Relaxed structures: Pnma BaCl2(100) on P42/mnm SnO2(110)

2 cells of BaCl2(100) on 4 of SnO2(110), with [001] along [1-12]; the film is strained by +0.9% and −3.8% in the plane and +1.7% along its normal. The learned potential PET-MAD placed the film on the substrate, for up to three pairs of terminations. DFT then relaxed up to 6 Å on each side of the interface, with the rest of the substrate held and the rest of the film rigid, and the same atoms of each slab alone.

The interface (20 Ba, 40 Cl, 96 O and 48 Sn atoms), relaxed in r2SCAN+rVV10:
204
Lattice="6.4097 6.7203 0 -6.4097 6.7203 0 0 0 53.76" pbc="T T F"
O -0.001 0 7.035
O -3.206 6.721 7.035
O -0.001 6.721 7.035
O 3.204 6.721 7.035
O -1.602 2.111 8.208
O 1.602 2.111 8.208
O -1.603 4.6 8.206
O 1.602 4.6 8.206
Sn -4.808 6.716 8.2
Sn -1.603 6.716 8.2
Sn 1.602 6.716 8.2
Sn 4.807 6.716 8.2
O -1.602 8.831 8.208
O 1.602 8.831 8.208
O -1.603 11.32 8.206
O 1.602 11.32 8.206
Sn -0.001 3.356 8.471
Sn -3.206 10.076 8.471
Sn -0.001 10.076 8.471
Sn 3.204 10.076 8.471
O -3.203 6.716 9.648
O 0.001 6.716 9.648
O 3.206 6.716 9.648
O 0.001 13.437 9.648
O -0.001 3.359 10.464
O 3.204 3.359 10.464
O 0 10.08 10.464
O 3.204 10.08 10.464
O -4.807 5.403 11.742
O -1.602 5.403 11.742
O 1.602 5.403 11.742
O 4.807 5.403 11.742
Sn -3.205 6.718 11.695
Sn 0 6.718 11.695
Sn 3.205 6.718 11.695
O -4.807 8.033 11.741
O -1.602 8.033 11.741
O 1.602 8.033 11.741
O 4.807 8.033 11.741
Sn 0 13.438 11.695
Sn -1.603 3.358 11.784
Sn 1.602 3.358 11.784
Sn -1.603 10.078 11.784
Sn 1.602 10.078 11.784
O -3.205 3.36 13.04
O 0 3.36 13.04
O 3.205 3.36 13.04
O 0 10.08 13.04
O 0 0 13.789
O -3.205 6.72 13.789
O 0 6.72 13.789
O 3.205 6.72 13.789
O -1.602 2.054 15.095
O 1.602 2.054 15.095
Sn -3.205 3.36 15.095
Sn 0 3.36 15.095
Sn 3.205 3.36 15.095
O -1.602 4.666 15.095
O 1.602 4.666 15.095
Sn -4.807 6.72 15.095
Sn -1.602 6.72 15.095
Sn 1.602 6.72 15.095
Sn 4.807 6.72 15.095
O -1.602 8.774 15.095
O 1.602 8.774 15.095
Sn 0 10.08 15.095
O -1.602 11.386 15.095
O 1.602 11.386 15.095
O 0 0 16.401
O -3.205 6.72 16.401
O 0 6.72 16.401
O 3.205 6.72 16.401
O -3.205 3.36 17.149
O 0 3.36 17.149
O 3.205 3.36 17.149
O 0 10.08 17.149
Sn 0 0 18.455
Sn -1.602 3.36 18.455
Sn 1.602 3.36 18.455
O -4.807 5.414 18.455
O -1.602 5.414 18.455
O 1.602 5.414 18.455
O 4.807 5.414 18.455
Sn -3.205 6.72 18.455
Sn 0 6.72 18.455
Sn 3.205 6.72 18.455
O -4.807 8.026 18.455
O -1.602 8.026 18.455
O 1.602 8.026 18.455
O 4.807 8.026 18.455
Sn -1.602 10.08 18.455
Sn 1.602 10.08 18.455
O -3.205 3.36 19.761
O 0 3.36 19.761
O 3.205 3.36 19.761
O 0 10.08 19.761
O 0 0 20.509
O -3.205 6.72 20.509
O 0 6.72 20.509
O 3.205 6.72 20.509
O -1.597 2.043 21.82
O 1.606 2.049 21.841
Sn -3.2 3.36 21.819
O -1.595 4.664 21.786
O 1.602 4.667 21.816
Sn -4.82 6.715 21.768
Sn -1.591 6.714 21.761
Sn 1.601 6.716 21.804
Sn 4.811 6.716 21.797
O -1.607 8.766 21.821
O 1.599 8.766 21.835
Sn -0.008 10.08 21.835
O -1.604 11.39 21.789
O 1.598 11.383 21.8
Sn 0.001 3.359 21.855
Sn 3.208 3.366 21.858
O -3.201 6.68 23.033
O -0.022 6.684 23.108
O 3.214 6.692 23.102
O 0.011 13.407 23.112
O -3.183 3.412 23.855
O -0.004 3.388 23.919
O 3.226 3.425 23.924
O -0.04 10.122 23.885
Sn -3.204 6.726 24.991
Sn -6.387 6.734 25.149
Sn -0.016 6.723 25.141
Sn 3.212 6.743 25.113
O -4.769 8.016 25.127
O 1.572 8 25.094
O 1.592 5.452 25.25
O -1.642 8.007 25.161
O 4.847 8.01 25.154
Sn 1.594 10.079 25.154
Sn -1.615 3.353 25.292
Sn 1.618 3.379 25.284
O -4.769 5.459 25.255
O -1.649 5.45 25.29
O 4.836 5.455 25.311
Sn -1.604 10.093 25.358
O 3.139 9.921 26.455
O 0.074 10.062 26.525
O 0 3.436 26.558
O -3.226 9.963 26.598
Cl 3.118 6.823 27.539
Cl -0.3 7.034 27.681
Cl -5.93 7.08 27.709
Ba 1.675 9.364 28.668
Cl -2.855 5.019 28.807
Ba 0.054 4.283 29.023
Ba -3.142 7.887 29.251
Ba 4.913 6.119 29.749
Cl -1.094 9.929 30.011
Cl 1.893 6.47 30.324
Cl -1.671 2.354 30.829
Cl -5.129 6.206 31.158
Cl 1.979 3.099 31.397
Cl -1.348 6.671 31.644
Cl 1.313 9.283 32.306
Cl 4.46 5.853 32.66
Ba 0.004 1.311 33.313
Ba -3.201 4.671 33.313
Ba 1.606 6.351 33.317
Ba -1.599 9.711 33.317
Cl -0.343 4.215 34.188
Cl -3.548 7.576 34.188
Cl 3.516 8.25 35.059
Cl 0.311 11.61 35.059
Cl 2.915 4.312 35.546
Cl -0.29 7.672 35.546
Cl 0.363 1.628 36.422
Cl -2.842 4.988 36.422
Ba 0.015 4.531 37.295
Ba 4.823 6.211 37.292
Ba -3.19 7.891 37.295
Ba 1.618 9.571 37.292
Cl 1.966 6.668 38.164
Cl -1.239 10.028 38.164
Cl -1.891 2.634 39.041
Cl -5.096 5.994 39.041
Cl 1.912 3.21 39.528
Cl -1.293 6.571 39.528
Cl 4.465 5.895 40.398
Cl 1.26 9.255 40.398
Ba 0.004 1.311 41.27
Ba -3.201 4.671 41.27
Ba 1.606 6.351 41.273
Ba -1.599 9.711 41.273
Cl -0.322 4.22 42.117
Cl -3.527 7.58 42.117
Cl 3.49 8.226 43.047
Cl 0.285 11.586 43.047
Cl 2.941 4.334 43.612
Cl -0.264 7.694 43.612
Cl 0.443 1.657 44.328
Cl -2.762 5.017 44.328
Ba 0.05 4.517 45.173
Ba -3.154 7.877 45.173
Ba 4.844 6.292 45.447
Ba 1.64 9.652 45.447
Cl 1.863 6.614 46.466
Cl -1.341 9.974 46.466
Cl -1.897 2.534 46.703
Cl -5.102 5.894 46.703

The strained slab of Pnma BaCl2(100) alone (20 Ba and 40 Cl atoms), relaxed in r2SCAN+rVV10:
60
Lattice="6.4097 6.7203 0 -6.4097 6.7203 0 0 0 32" pbc="T T F"
Cl 2.903 4.209 6.59
Cl -0.302 7.569 6.59
Cl 0.256 1.566 6.824
Cl -2.95 4.925 6.824
Ba 0.032 4.607 7.844
Ba -3.173 7.968 7.845
Ba 4.858 6.187 8.124
Ba 1.653 9.546 8.124
Cl 2.044 6.685 8.966
Cl -1.16 10.047 8.965
Cl -1.871 2.641 9.681
Cl -5.075 6.003 9.682
Cl 1.892 3.173 10.244
Cl -1.313 6.534 10.244
Cl 4.488 5.89 11.18
Cl 1.284 9.25 11.179
Ba 0.006 1.3 12.02
Ba -3.199 4.66 12.02
Ba 1.608 6.34 12.024
Ba -1.597 9.7 12.024
Cl -0.341 4.205 12.895
Cl -3.546 7.565 12.895
Cl 3.518 8.239 13.766
Cl 0.313 11.6 13.766
Cl 2.917 4.301 14.253
Cl -0.288 7.662 14.253
Cl 0.365 1.617 15.129
Cl -2.84 4.977 15.129
Ba 0.017 4.52 16.002
Ba 4.825 6.2 15.998
Ba -3.187 7.88 16.002
Ba 1.62 9.56 15.998
Cl 1.968 6.657 16.871
Cl -1.237 10.017 16.871
Cl -1.889 2.623 17.748
Cl -5.094 5.983 17.748
Cl 1.914 3.2 18.235
Cl -1.291 6.56 18.235
Cl 4.467 5.884 19.105
Cl 1.262 9.244 19.105
Ba 0.006 1.3 19.977
Ba -3.199 4.66 19.977
Ba 1.608 6.34 19.98
Ba -1.597 9.7 19.98
Cl -0.32 4.209 20.824
Cl -3.525 7.57 20.824
Cl 3.492 8.215 21.754
Cl 0.287 11.575 21.754
Cl 2.943 4.323 22.319
Cl -0.262 7.683 22.319
Cl 0.445 1.647 23.035
Cl -2.759 5.007 23.035
Ba 0.053 4.506 23.88
Ba -3.152 7.866 23.88
Ba 4.847 6.281 24.154
Ba 1.642 9.641 24.154
Cl 1.865 6.604 25.173
Cl -1.339 9.964 25.173
Cl -1.895 2.524 25.41
Cl -5.1 5.884 25.41
